Relaxed point defects in ZnO2Ag2 (P41212)

Each is one defect in a periodic cell, named by the atoms that it adds and removes. Nearby atoms may have rearranged, and its site needn't be the most stable one. Unless it was free, the lattice is the bulk crystal's, which may come from another functional.

One O vacancy (Ag32O31Zn16, charge +2), relaxed in r2SCAN:
79
Lattice="5.9574 5.9574 -7.9654 5.9574 -5.9574 -7.9654 -5.9574 5.9574 -7.9654" pbc="T T T"
O 5.264 4.547 -21.539
Zn 4.214 4.241 -19.889
Ag 7.449 2.95 -18.883
O 4.527 5.268 -18.269
O 6.682 1.44 -17.549
Ag 5.984 4.452 -16.939
Ag 2.997 4.578 -16.913
O 3.708 7.48 -16.281
O 3.681 1.498 -16.238
O 9.693 1.532 -16.22
Zn 1.801 1.918 -16.131
Zn 1.731 7.613 -15.964
Zn 7.691 1.709 -15.898
O 1.514 3.732 -15.557
O 7.471 3.68 -15.594
O 1.487 9.593 -15.587
Ag 4.364 0.02 -14.887
Ag 10.505 0.062 -14.913
Ag 4.492 3.009 -14.925
Ag 4.46 5.997 -14.928
O 7.433 0.691 -14.265
O 1.468 6.684 -14.266
Zn 7.206 -1.271 -13.949
Zn 1.253 4.735 -13.9
Zn 1.225 10.168 -13.815
O 5.21 -1.424 -13.608
O -0.714 4.51 -13.599
O 5.238 4.512 -13.608
Ag 0.099 1.516 -13.047
Ag 2.892 1.516 -13.001
Ag 5.942 1.514 -12.96
Ag 8.942 1.445 -12.933
Ag 2.977 7.428 -12.923
Ag -0.013 7.485 -12.936
O 2.278 -1.479 -12.28
O 8.208 -1.546 -12.295
O 2.277 4.418 -12.272
Zn 4.289 -1.695 -11.919
Zn -1.729 4.229 -11.942
Zn 4.28 4.254 -11.929
O -1.508 2.274 -11.633
O 4.479 2.3 -11.611
O -1.514 8.237 -11.59
Ag 7.387 -3.003 -10.961
Ag 1.513 0.026 -11.027
Ag 7.457 -0.036 -10.971
Ag 1.468 2.946 -11.01
Ag 7.417 2.944 -10.968
Ag 1.536 5.934 -10.923
O 4.439 -0.666 -10.291
O -1.471 5.25 -10.289
O 4.461 5.272 -10.28
Zn -1.274 1.289 -9.991
Zn 4.683 1.31 -9.961
Zn -1.236 7.2 -9.961
Zn 4.664 7.235 -9.955
O 0.736 1.465 -9.687
O 6.643 -4.539 -9.616
O 6.674 1.43 -9.631
Ag 5.953 -1.457 -8.971
Ag 0.003 4.427 -8.98
Ag 5.949 4.416 -8.981
Ag 2.972 -1.43 -8.937
Ag -2.978 4.473 -8.95
Ag 2.981 4.513 -8.919
O 3.688 1.542 -8.301
Zn 1.711 1.705 -7.99
O 1.49 3.675 -7.634
Ag 4.548 -2.953 -6.958
Ag 4.427 0.04 -6.952
Ag -1.463 3.001 -6.978
Ag 4.459 3.021 -6.955
O 1.459 0.706 -6.336
Zn 1.266 -1.263 -5.979
Ag -0.01 1.522 -4.995
Ag 2.952 1.455 -4.959
O 2.26 -1.527 -4.325
O -1.508 2.299 -3.632
Ag 1.504 -0.047 -2.986

One O vacancy (Ag32O31Zn16, charge +1, atomic moments summing to 0.8 μB), relaxed in r2SCAN:
79
Lattice="5.9574 5.9574 -7.9654 5.9574 -5.9574 -7.9654 -5.9574 5.9574 -7.9654" pbc="T T T"
O 5.245 4.525 -21.546
Zn 4.208 4.228 -19.894
Ag 7.43 2.949 -18.887
O 4.519 5.263 -18.278
O 6.643 1.455 -17.541
Ag 3.004 4.545 -16.92
Ag 5.989 4.468 -16.943
O 3.706 7.489 -16.312
O 3.63 1.506 -16.234
O 9.655 1.533 -16.25
Zn 1.728 7.619 -15.966
Zn 7.673 1.717 -15.903
Zn 1.692 1.8 -15.774
O 7.472 3.695 -15.586
O 1.52 3.755 -15.577
O 1.492 9.601 -15.582
Ag 4.498 3.013 -14.955
Ag 4.38 0.015 -14.905
Ag 10.471 0.047 -14.938
Ag 4.459 6.005 -14.939
O 7.438 0.697 -14.258
O 1.482 6.691 -14.268
Zn 7.218 -1.273 -13.935
Zn 1.256 4.729 -13.912
Zn 1.216 10.246 -13.827
O 5.23 -1.442 -13.613
O -0.722 4.534 -13.606
O 5.239 4.515 -13.611
Ag 0.159 1.555 -13.201
Ag 2.856 1.544 -13.102
Ag 5.931 1.511 -12.965
Ag 8.964 1.44 -12.939
Ag 2.993 7.417 -12.908
Ag -0.01 7.479 -12.94
O 8.197 -1.573 -12.272
O 2.289 -1.514 -12.285
O 2.269 4.463 -12.269
Zn 4.29 -1.713 -11.932
Zn -1.721 4.222 -11.947
Zn 4.255 4.237 -11.945
O -1.442 2.257 -11.689
O 4.428 2.27 -11.647
O -1.511 8.224 -11.588
Ag 1.524 0.035 -11.036
Ag 7.461 -0.033 -10.967
Ag 1.449 2.958 -11.016
Ag 7.419 2.954 -10.98
Ag 7.425 -3.04 -10.881
Ag 1.517 5.956 -10.914
O 4.459 -0.681 -10.302
O -1.466 5.242 -10.291
O 4.486 5.26 -10.296
Zn -1.261 1.286 -10.022
Zn 4.672 1.298 -9.99
Zn -1.29 7.208 -9.934
O 0.729 1.467 -9.67
O 6.664 1.451 -9.641
O 6.683 -4.534 -9.481
Ag 5.961 -1.476 -8.976
Ag 2.968 -1.423 -8.952
Ag 0.014 4.435 -8.975
Ag 5.959 4.411 -8.981
Ag -2.965 4.464 -8.942
Ag 2.99 4.511 -8.944
O 3.685 1.54 -8.322
Zn 1.708 1.712 -7.99
O 1.511 3.686 -7.629
Ag 4.501 -2.925 -6.986
Ag 4.431 0.051 -6.968
Ag -1.45 2.987 -6.984
Ag 4.46 3.01 -6.968
O 1.465 0.713 -6.332
Zn 1.263 -1.256 -5.964
Ag 0.008 1.523 -4.975
Ag 2.956 1.454 -4.956
O 2.26 -1.496 -4.304
O -1.483 2.283 -3.613
Ag 1.536 -0.006 -2.92
Zn -1.232 1.268 -1.964

One Ag vacancy (Ag31O32Zn16, charge -1), relaxed in r2SCAN:
79
Lattice="5.9574 5.9574 -7.9654 5.9574 -5.9574 -7.9654 -5.9574 5.9574 -7.9654" pbc="T T T"
O 5.247 4.456 -21.556
Zn 4.239 4.238 -19.914
Ag 7.414 2.949 -18.923
O 4.487 5.265 -18.277
O 6.664 1.447 -17.573
Ag 5.976 4.448 -16.95
Ag 2.994 4.499 -16.913
O 9.64 1.524 -16.273
O 3.716 7.494 -16.287
O 3.67 1.544 -16.246
Zn 1.686 1.705 -15.883
Zn 7.67 1.712 -15.92
Zn 1.731 7.651 -15.927
O 1.505 3.687 -15.591
O 7.469 3.682 -15.583
O 1.511 9.612 -15.581
Ag 10.425 0.018 -14.92
Ag 4.472 3.009 -14.911
Ag 4.451 5.994 -14.937
Ag 4.323 0.058 -14.85
O 1.349 0.666 -14.335
O 7.399 0.714 -14.271
O 1.48 6.647 -14.277
Zn 7.198 -1.251 -13.948
Zn 1.276 -1.234 -13.947
Zn 1.269 4.677 -13.934
Zn 7.211 4.685 -13.931
O 5.225 -1.428 -13.595
O -0.71 4.519 -13.59
O 5.24 4.532 -13.599
Ag 0.039 1.533 -12.97
Ag 5.89 1.505 -12.95
Ag 8.928 1.459 -12.932
Ag 2.976 7.414 -12.925
Ag -0.012 7.471 -12.946
O 2.274 -1.556 -12.298
O 8.22 -1.532 -12.306
O 2.273 4.437 -12.291
Zn 4.238 -1.7 -11.939
Zn -1.717 4.242 -11.943
Zn 4.236 4.173 -11.944
O -1.479 2.278 -11.622
O 4.506 2.289 -11.592
O -1.52 8.227 -11.578
Ag 7.417 -2.998 -10.962
Ag 1.574 0.004 -11.014
Ag 7.474 -0.031 -10.952
Ag 1.553 2.908 -10.999
Ag 7.393 2.939 -10.959
Ag 1.519 5.927 -10.942
O 4.489 -0.699 -10.291
O -1.477 5.261 -10.296
O 4.49 5.261 -10.311
Zn -1.229 1.273 -9.974
Zn 4.679 1.29 -9.989
Zn -1.275 7.228 -9.922
O 6.674 -4.491 -9.619
O 0.752 1.444 -9.647
O 6.677 1.414 -9.592
Ag 5.967 -1.514 -8.972
Ag 0.009 4.43 -8.982
Ag 5.967 4.428 -8.974
Ag 2.983 -1.45 -8.949
Ag -2.976 4.495 -8.941
Ag 2.996 4.504 -8.945
O 3.696 1.52 -8.312
Zn 1.724 1.711 -7.978
O 1.505 3.677 -7.62
Ag 4.497 -2.954 -6.973
Ag 4.447 0.025 -6.965
Ag -1.465 3.019 -6.973
Ag 4.499 2.988 -6.979
O 1.474 0.697 -6.331
Ag 2.969 1.449 -4.96
Ag -0.005 1.526 -4.998
O 2.268 -1.525 -4.319
O -1.499 2.287 -3.636
Ag 1.513 -0.024 -2.974
Zn -1.26 1.264 -1.99

One Zn vacancy (Ag32O32Zn15, charge -2), relaxed in r2SCAN:
79
Lattice="5.9574 5.9574 -7.9654 5.9574 -5.9574 -7.9654 -5.9574 5.9574 -7.9654" pbc="T T T"
O 5.223 4.454 -21.57
Zn 4.238 4.24 -19.91
Ag 7.449 2.924 -18.889
O 4.49 5.25 -18.267
Zn 4.686 7.214 -17.917
O 6.724 1.417 -17.581
Ag 2.989 4.447 -16.924
Ag 5.966 4.409 -16.932
O 9.669 1.526 -16.284
O 3.672 7.506 -16.282
O 3.872 1.513 -16.229
Zn 7.707 1.692 -15.926
Zn 1.702 7.696 -15.935
O 7.484 3.654 -15.574
O 1.48 3.859 -15.633
O 1.502 9.654 -15.577
Ag 4.465 0.038 -14.908
Ag 10.445 0.032 -14.933
Ag 4.457 3.008 -14.928
Ag 4.413 5.981 -14.94
O 7.456 0.677 -14.286
O 1.441 6.711 -14.28
O 1.416 0.66 -14.077
Zn 1.285 4.714 -13.964
Zn 1.259 -1.256 -13.922
Zn 7.222 -1.28 -13.922
Zn 7.206 4.678 -13.945
O 5.25 -1.452 -13.585
O -0.694 4.526 -13.576
O 5.234 4.516 -13.594
Ag 5.963 1.532 -12.966
Ag 2.943 7.444 -12.962
Ag -0.043 1.499 -12.894
Ag 2.953 1.46 -12.936
Ag 8.936 1.467 -12.939
Ag -0.022 7.503 -12.945
O 2.263 -1.599 -12.268
O 8.226 -1.532 -12.276
O 2.267 4.435 -12.312
Zn 4.229 -1.722 -11.949
Zn 4.232 4.245 -11.949
Zn -1.698 4.265 -11.945
O -1.537 2.298 -11.576
O 4.447 2.284 -11.614
O -1.501 8.239 -11.583
Ag 7.42 -3.028 -10.952
Ag 1.454 2.955 -10.962
Ag 1.538 5.918 -10.96
Ag 1.517 -0.048 -10.943
Ag 7.483 -0.015 -10.935
Ag 7.428 2.966 -10.945
O 4.482 -0.693 -10.318
O 4.431 5.238 -10.293
O -1.455 5.278 -10.318
Zn 4.683 1.269 -9.973
Zn -1.235 7.249 -9.933
O 6.636 -4.567 -9.811
O 0.694 1.447 -9.604
O 6.651 1.478 -9.615
Ag 5.967 -1.499 -8.996
Ag 0.003 4.443 -8.974
Ag 5.971 4.487 -8.971
Ag 3.008 -1.472 -8.933
Ag 2.968 4.494 -8.924
Ag -2.997 4.624 -8.924
O 3.671 1.516 -8.326
Zn 1.699 1.693 -7.965
O 1.497 3.658 -7.6
Ag 4.608 -2.975 -6.993
Ag 4.445 0.02 -6.961
Ag -1.481 3.03 -6.99
Ag 4.488 2.986 -6.998
O 1.468 0.678 -6.333
Ag -0.03 1.525 -5.001
Ag 2.97 1.454 -4.961
O 2.285 -1.56 -4.352
O -1.575 2.275 -3.66
Ag 1.492 -0.058 -3.052
Zn -1.242 1.264 -2.008

One interstitial O atom (Ag32O33Zn16, charge -2), loosely relaxed in r2SCAN:
81
Lattice="5.9574 5.9574 -7.9654 5.9574 -5.9574 -7.9654 -5.9574 5.9574 -7.9654" pbc="T T T"
Zn 7.272 4.469 -21.885
O 5.265 4.475 -21.604
Zn 4.246 4.272 -19.966
Ag 7.446 2.899 -18.831
O 4.816 5.322 -18.451
O 6.631 1.389 -17.524
Ag 3.218 4.635 -17.127
Ag 6.055 4.47 -16.927
O 9.637 1.5 -16.256
O 3.762 7.57 -16.341
O 3.667 1.585 -16.246
Zn 1.704 1.591 -15.862
Zn 7.687 1.68 -15.916
O 1.747 5.41 -15.917
Zn 1.721 7.413 -15.899
O 7.501 3.653 -15.571
O 1.485 9.446 -15.592
O 0.84 3.039 -14.977
Ag 4.436 3.082 -14.956
Ag 4.434 0.022 -14.946
Ag 10.465 0.035 -14.936
Ag 4.422 6.037 -14.936
O 1.666 0.399 -14.286
O 7.45 0.698 -14.255
Zn 1.265 4.782 -14.076
Zn 7.232 -1.264 -13.933
O 1.467 6.925 -13.925
O 5.268 -1.447 -13.59
O 5.255 4.536 -13.608
O -0.747 4.791 -13.508
Ag 0.12 1.586 -13.097
Ag 5.935 1.555 -12.991
Ag 2.993 1.396 -12.946
Ag 8.98 1.447 -12.915
Ag 3.086 7.484 -12.784
Ag -0.121 7.558 -12.792
O 2.279 4.46 -12.359
O 8.228 -1.506 -12.276
O 2.297 -1.637 -12.238
Zn 4.224 4.287 -11.967
Zn 4.28 -1.696 -11.93
Zn -1.701 4.293 -11.932
O -1.443 2.326 -11.658
O 4.421 2.312 -11.639
O -1.657 8.286 -11.502
Ag 1.531 -0.032 -10.995
Ag 7.401 -0.015 -10.95
Ag 1.495 2.995 -11.029
Ag 7.428 2.971 -11.012
Ag 1.487 5.914 -10.978
Ag 7.463 -2.995 -10.894
O 4.512 -0.69 -10.304
O 4.533 5.268 -10.305
O -1.533 5.259 -10.239
Zn -1.194 1.327 -10.011
Zn 4.705 1.268 -10.006
Zn -1.3 7.22 -9.915
O 0.772 1.514 -9.674
O 6.643 1.541 -9.692
O 6.731 -4.564 -9.611
Ag 0.016 4.444 -8.977
Ag 5.989 4.356 -8.978
Ag 3.006 4.531 -8.963
Ag 5.986 -1.658 -8.882
Ag 3.039 -1.47 -8.947
Ag -3.006 4.4 -8.906
O 3.678 1.556 -8.372
Zn 1.719 1.733 -8.005
O 1.535 3.697 -7.617
Ag 4.426 0.108 -6.989
Ag -1.436 3.01 -6.969
Ag 4.5 2.987 -7.006
Ag 4.446 -2.867 -6.881
O 1.467 0.695 -6.382
Zn 1.267 -1.261 -5.99
Ag 0.044 1.529 -4.995
Ag 2.926 1.479 -4.973
O 2.277 -1.512 -4.349
O -1.353 2.317 -3.564
Ag 1.536 -0.053 -2.979
Zn -1.205 1.273 -1.924

One interstitial O atom (Ag32O33Zn16, charge -1, atomic moments summing to 0.9 μB), relaxed in r2SCAN:
81
Lattice="5.9574 5.9574 -7.9654 5.9574 -5.9574 -7.9654 -5.9574 5.9574 -7.9654" pbc="T T T"
Zn 7.273 4.506 -21.873
O 5.269 4.47 -21.594
Zn 4.252 4.264 -19.954
Ag 7.458 2.918 -18.852
O 4.779 5.307 -18.413
O 6.652 1.403 -17.55
Ag 3.178 4.688 -17.089
Ag 6.05 4.45 -16.927
O 3.732 7.529 -16.321
O 9.645 1.499 -16.249
O 3.676 1.58 -16.25
O 1.585 5.426 -15.96
Zn 1.715 1.555 -15.901
Zn 7.689 1.676 -15.922
Zn 1.693 7.463 -15.91
O 7.511 3.655 -15.58
O 1.497 9.492 -15.581
O 0.841 3.107 -15.156
Ag 4.435 3.079 -14.959
Ag 4.455 0.031 -14.944
Ag 10.443 0.017 -14.931
Ag 4.464 6.041 -14.922
O 1.587 0.473 -14.268
O 7.439 0.7 -14.258
Zn 1.252 4.787 -14.054
O 1.511 6.913 -13.984
Zn 7.235 -1.264 -13.93
O 5.265 -1.446 -13.593
O 5.256 4.526 -13.609
O -0.734 4.738 -13.514
Ag 0.088 1.527 -13.052
Ag 5.936 1.558 -12.986
Ag 2.989 1.403 -12.943
Ag 8.965 1.434 -12.902
Ag 3.096 7.494 -12.798
Ag -0.083 7.559 -12.832
O 2.272 4.453 -12.377
O 8.232 -1.499 -12.268
O 2.316 -1.585 -12.229
Zn 4.223 4.272 -11.967
Zn 4.3 -1.685 -11.92
Zn -1.69 4.284 -11.918
O -1.431 2.31 -11.657
O 4.42 2.297 -11.629
O -1.616 8.272 -11.526
Ag 1.549 -0.018 -10.956
Ag 7.394 -0.005 -10.957
Ag 1.484 2.996 -11.027
Ag 7.432 2.987 -11.016
Ag 1.5 5.916 -10.987
Ag 7.479 -2.996 -10.907
O 4.6 -0.718 -10.264
O 4.515 5.26 -10.309
O -1.516 5.257 -10.236
Zn -1.2 1.322 -9.994
Zn 4.715 1.269 -9.988
Zn -1.281 7.222 -9.925
O 0.765 1.515 -9.658
O 6.654 1.565 -9.69
O 6.729 -4.564 -9.638
Ag 0.025 4.444 -8.97
Ag 5.985 4.372 -8.978
Ag 3.001 4.521 -8.964
Ag 5.962 -1.751 -8.866
Ag 3.047 -1.465 -8.949
Ag -3.001 4.43 -8.906
O 3.684 1.531 -8.356
Zn 1.723 1.731 -7.99
O 1.537 3.695 -7.614
Ag 4.423 0.09 -6.965
Ag -1.449 3.01 -6.973
Ag 4.503 2.984 -7.006
Ag 4.402 -2.9 -6.835
O 1.467 0.698 -6.365
Zn 1.273 -1.263 -5.994
Ag 0.046 1.547 -4.986
Ag 2.94 1.478 -4.972
O 2.294 -1.518 -4.359
O -1.366 2.325 -3.556
Ag 1.537 -0.059 -2.999
Zn -1.215 1.26 -1.93

One interstitial Ag atom (Ag33O32Zn16, charge +1), relaxed in r2SCAN:
81
Lattice="5.9574 5.9574 -7.9654 5.9574 -5.9574 -7.9654 -5.9574 5.9574 -7.9654" pbc="T T T"
O 5.251 4.514 -21.642
Zn 4.253 4.322 -20.02
Ag 7.429 2.959 -18.906
O 4.642 5.276 -18.358
Zn 4.692 7.217 -17.912
O 6.697 1.452 -17.559
Ag 3.628 3.48 -17.49
Ag 6.085 4.543 -16.897
O 3.656 1.536 -16.319
O 9.633 1.563 -16.262
Ag 2.409 5.406 -16.277
O 3.636 7.427 -16.268
Zn 1.647 1.706 -15.91
Zn 7.671 1.718 -15.894
Zn 1.591 7.847 -15.829
O 1.515 9.754 -15.568
O 1.338 3.626 -15.487
O 7.508 3.683 -15.537
Ag 4.443 0.053 -14.92
Ag 10.4 0.069 -14.945
Ag 4.503 3.015 -14.902
Ag 4.623 6.033 -14.888
O 1.489 0.729 -14.251
O 7.414 0.698 -14.259
O 1.45 6.654 -14.267
Zn 7.21 -1.264 -13.919
Zn 1.265 -1.216 -13.892
Zn 1.176 4.632 -13.81
O 5.239 -1.453 -13.607
O 5.294 4.497 -13.559
O -0.776 4.546 -13.54
Ag 8.913 1.443 -12.904
Ag -0.009 1.537 -12.934
Ag 2.984 1.49 -12.914
Ag 5.952 1.527 -12.934
Ag 2.974 7.407 -12.931
Ag -0.016 7.482 -12.929
O 2.258 -1.52 -12.266
O 8.221 -1.499 -12.259
O 2.285 4.427 -12.252
Zn 4.227 -1.687 -11.966
Zn -1.751 4.209 -11.91
Zn 4.266 4.266 -11.925
O -1.526 2.26 -11.586
O 4.464 2.299 -11.589
O -1.513 8.253 -11.582
Ag 7.301 -2.965 -10.997
Ag 1.533 0.014 -10.937
Ag 7.464 -0.013 -10.904
Ag 1.48 2.95 -10.919
Ag 7.4 2.959 -10.913
Ag 1.564 5.939 -10.914
O 4.48 -0.683 -10.322
O -1.425 5.176 -10.259
O 4.46 5.297 -10.293
Zn 4.683 1.273 -9.953
Zn -1.161 7.081 -10.002
Zn 4.651 7.261 -9.955
O 6.636 -4.471 -9.617
O 0.699 1.47 -9.575
O 6.655 1.47 -9.56
Ag 5.862 -1.603 -8.977
Ag 5.954 4.509 -8.972
Ag 3.001 -1.448 -8.941
Ag 0.047 4.394 -8.918
Ag -2.957 4.525 -8.93
Ag 2.997 4.502 -8.92
O 3.683 1.513 -8.303
Zn 1.718 1.701 -7.935
O 1.546 3.665 -7.573
Ag -1.487 2.991 -6.974
Ag 4.51 2.987 -7.005
Ag 4.457 -2.94 -6.919
Ag 4.421 0.036 -6.941
O 1.469 0.691 -6.288
Zn 1.309 -1.283 -5.925
Ag -0.004 1.543 -4.978
Ag 2.961 1.483 -4.946
O 2.255 -1.516 -4.252
O -1.513 2.302 -3.648
Ag 1.504 0.008 -2.957

One interstitial Zn atom (Ag32O32Zn17, charge +2), loosely relaxed in r2SCAN:
81
Lattice="5.9574 5.9574 -7.9654 5.9574 -5.9574 -7.9654 -5.9574 5.9574 -7.9654" pbc="T T T"
Zn 7.158 4.455 -21.693
O 5.195 4.494 -21.542
Zn 4.167 4.251 -19.877
Ag 7.462 2.926 -18.855
O 4.53 5.311 -18.289
O 6.689 1.422 -17.561
Ag 3.023 4.637 -16.952
Ag 5.983 4.467 -16.948
O 3.762 1.56 -16.267
O 3.668 7.561 -16.299
O 9.641 1.5 -16.229
Zn 7.652 1.692 -15.891
Zn 1.71 7.717 -15.943
Zn 1.925 2.056 -15.84
O 7.451 3.661 -15.582
O 1.529 3.902 -15.619
O 1.439 9.795 -15.593
Ag 4.466 0.024 -14.943
Ag 10.322 -0.032 -14.922
Ag 4.578 3.038 -14.946
Ag 4.457 6.051 -14.947
O 1.429 0.661 -14.436
O 1.482 6.798 -14.261
O 7.447 0.667 -14.244
Zn 7.217 -1.303 -13.882
Zn 1.219 4.842 -13.936
O 5.233 -1.439 -13.594
O -0.721 4.543 -13.65
O 5.253 4.563 -13.619
Ag 2.943 1.424 -12.982
Ag -0.005 1.49 -13.004
Ag 5.942 1.516 -12.956
Ag 8.951 1.433 -12.933
Ag -0.021 7.547 -12.936
Ag 3.025 7.455 -12.889
O 2.217 4.429 -12.338
O 8.156 -1.564 -12.198
O 2.298 -1.525 -12.199
Zn -1.674 4.268 -11.983
Zn 4.176 4.284 -12.036
Zn 4.29 -1.704 -11.932
O -1.49 2.297 -11.646
O 4.419 2.304 -11.643
O -1.542 8.25 -11.587
Ag 7.535 2.922 -11.035
Ag 1.443 2.958 -11.004
Ag 1.506 5.937 -10.978
Ag 1.53 0.013 -10.917
Ag 7.418 0.02 -10.933
Ag 7.4 -3.109 -10.837
O 4.352 5.291 -10.367
O 4.474 -0.691 -10.294
O -1.424 5.261 -10.331
Zn -1.259 1.323 -9.978
Zn 4.589 1.256 -10.014
Zn -1.227 7.221 -9.969
Zn 4.629 7.208 -9.935
O 0.708 1.493 -9.626
O 6.61 1.586 -9.604
O 6.656 -4.73 -9.35
Ag 5.582 3.808 -9.356
Ag 5.946 -1.453 -8.986
Ag -2.866 4.401 -8.996
Ag 0.028 4.435 -8.973
Ag 2.979 -1.464 -8.927
Ag 2.891 4.536 -8.947
O 3.658 1.546 -8.325
Zn -5.108 5.673 -8.119
Zn 1.68 1.715 -7.955
O 1.487 3.672 -7.579
Ag 4.495 -2.944 -6.985
Ag 4.402 0.061 -6.972
Ag -1.437 3.007 -6.956
Ag 4.402 2.998 -6.94
O 1.479 0.703 -6.303
Zn 1.276 -1.265 -5.984
Ag 0.025 1.513 -4.965
Ag 2.947 1.442 -4.92
O 2.306 -1.504 -4.348
O -1.409 2.3 -3.582
Ag 1.491 -0.097 -2.951

O in place of one Ag atom (Ag31O33Zn16, charge +1, atomic moments summing to 1.8 μB), loosely relaxed in r2SCAN:
80
Lattice="5.9574 5.9574 -7.9654 5.9574 -5.9574 -7.9654 -5.9574 5.9574 -7.9654" pbc="T T T"
Zn 7.209 4.699 -21.922
O 5.222 4.442 -21.55
Zn 4.243 4.222 -19.895
Ag 7.395 2.962 -18.933
O 4.538 5.262 -18.267
O 6.637 1.482 -17.559
Ag 3.023 4.508 -16.915
Ag 6.001 4.464 -16.936
O 9.618 1.538 -16.284
O 3.754 7.501 -16.303
O 3.669 1.527 -16.204
Zn 1.7 1.735 -15.954
Zn 7.651 1.731 -15.919
Zn 1.767 7.643 -15.921
O 1.528 3.697 -15.603
O 7.486 3.711 -15.585
O 1.542 9.601 -15.587
Ag 10.353 -0.016 -14.942
Ag 4.477 3.013 -14.891
Ag 4.468 6.005 -14.943
Ag 4.363 0.06 -14.837
O 0.922 0.529 -14.707
O 7.392 0.742 -14.263
O 1.488 6.647 -14.268
Zn 7.216 -1.233 -13.942
Zn 1.296 4.676 -13.934
O 5.24 -1.422 -13.596
O -0.692 4.478 -13.613
O 5.247 4.542 -13.604
Ag -0.063 1.474 -13.147
Ag 5.931 1.544 -12.943
Ag 8.928 1.479 -12.922
Ag 2.972 7.424 -12.93
Ag -0.009 7.463 -12.942
O 1.889 1.518 -12.357
O 2.261 -1.541 -12.312
O 8.233 -1.488 -12.294
O 2.292 4.515 -12.255
Zn -1.691 4.241 -11.95
Zn 4.253 -1.699 -11.942
Zn 4.265 4.208 -11.932
O -1.401 2.253 -11.666
O 4.638 2.346 -11.558
O -1.517 8.212 -11.569
Ag 7.415 -2.964 -10.998
Ag 1.633 -0.043 -10.936
Ag 7.493 -0.015 -10.939
Ag 7.403 2.944 -10.931
Ag 1.569 3.036 -10.926
Ag 1.532 5.989 -10.912
O 4.466 -0.692 -10.286
O -1.46 5.238 -10.282
O 4.491 5.262 -10.271
Zn -1.187 1.277 -9.985
Zn 4.708 1.302 -9.975
Zn -1.294 7.218 -9.907
O 6.688 -4.466 -9.703
O 6.709 1.405 -9.585
O 0.806 1.473 -9.646
Ag 5.978 -1.5 -8.981
Ag 0.027 4.449 -8.964
Ag 2.995 -1.449 -8.943
Ag -2.961 4.491 -8.934
Ag 3 4.51 -8.933
Ag 5.993 4.456 -8.95
O 3.717 1.51 -8.302
Zn 1.747 1.708 -7.945
O 1.517 3.69 -7.621
Ag 4.476 -2.943 -7.01
Ag 4.47 0.018 -6.957
Ag -1.442 3.018 -6.972
Ag 4.506 2.978 -6.976
O 1.487 0.705 -6.302
Zn 1.263 -1.263 -5.949
Ag 2.984 1.447 -4.95
Ag -0.008 1.526 -4.987
O 2.288 -1.556 -4.308
O -1.52 2.29 -3.645
Ag 1.524 -0.038 -2.989
Zn -1.252 1.274 -1.991

O in place of one Ag atom (Ag31O33Zn16, charge -1, atomic moments summing to 1.9 μB), loosely relaxed in r2SCAN:
80
Lattice="5.9574 5.9574 -7.9654 5.9574 -5.9574 -7.9654 -5.9574 5.9574 -7.9654" pbc="T T T"
Zn 7.208 4.669 -21.926
O 5.225 4.402 -21.541
Zn 4.254 4.223 -19.885
Ag 7.39 2.967 -18.926
O 4.505 5.276 -18.268
O 6.619 1.499 -17.533
Ag 3.008 4.507 -16.898
Ag 5.993 4.475 -16.939
O 9.623 1.549 -16.287
O 3.736 7.495 -16.292
O 3.658 1.528 -16.197
Zn 1.692 1.725 -15.916
Zn 7.666 1.742 -15.913
Zn 1.752 7.628 -15.919
O 1.52 3.684 -15.573
O 7.484 3.709 -15.573
O 1.527 9.578 -15.604
Ag 10.373 -0.018 -14.937
Ag 4.466 3.02 -14.882
Ag 4.462 6.005 -14.937
Ag 4.357 0.055 -14.83
O 0.917 0.49 -14.704
O 7.414 0.726 -14.275
O 1.474 6.633 -14.273
Zn 7.228 -1.238 -13.945
Zn 1.295 4.666 -13.909
Zn 7.218 4.695 -13.916
O 5.258 -1.426 -13.598
O -0.691 4.494 -13.587
O 5.245 4.554 -13.59
Ag -0.034 1.474 -13.106
Ag 5.941 1.543 -12.952
Ag 8.937 1.469 -12.925
Ag 2.974 7.423 -12.927
Ag -0.019 7.464 -12.937
O 1.971 1.673 -12.48
O 2.307 -1.68 -12.401
O 8.246 -1.503 -12.306
O 2.294 4.562 -12.235
Zn 4.251 -1.715 -11.953
Zn -1.701 4.242 -11.936
Zn 4.253 4.216 -11.923
O -1.44 2.269 -11.644
O -1.535 8.212 -11.552
O 4.692 2.384 -11.526
Ag 7.425 -2.968 -10.993
Ag 1.607 -0.087 -11.001
Ag 7.499 -0.029 -10.946
Ag 7.401 2.942 -10.931
Ag 1.546 3.046 -10.944
Ag 1.524 6.014 -10.888
O 4.491 -0.696 -10.313
O -1.459 5.254 -10.279
O 4.494 5.285 -10.275
Zn -1.187 1.285 -9.972
Zn 4.712 1.284 -9.986
Zn -1.304 7.226 -9.894
O 6.697 -4.458 -9.678
O 6.706 1.372 -9.577
O 0.763 1.53 -9.65
Ag 5.976 -1.513 -8.974
Ag 2.993 -1.432 -8.957
Ag 0.026 4.449 -8.955
Ag 5.983 4.443 -8.96
Ag -2.965 4.483 -8.936
Ag 3.002 4.52 -8.934
O 3.704 1.502 -8.322
Zn 1.729 1.705 -7.983
O 1.529 3.687 -7.611
Ag 4.471 -2.934 -6.992
Ag 4.469 0.017 -6.963
Ag -1.449 3.018 -6.97
Ag 4.495 2.967 -6.987
O 1.488 0.702 -6.332
Ag 2.979 1.446 -4.961
Ag 0.005 1.522 -4.998
O 2.289 -1.529 -4.314
O -1.482 2.281 -3.639
Ag 1.525 -0.027 -2.98
Zn -1.239 1.287 -1.98
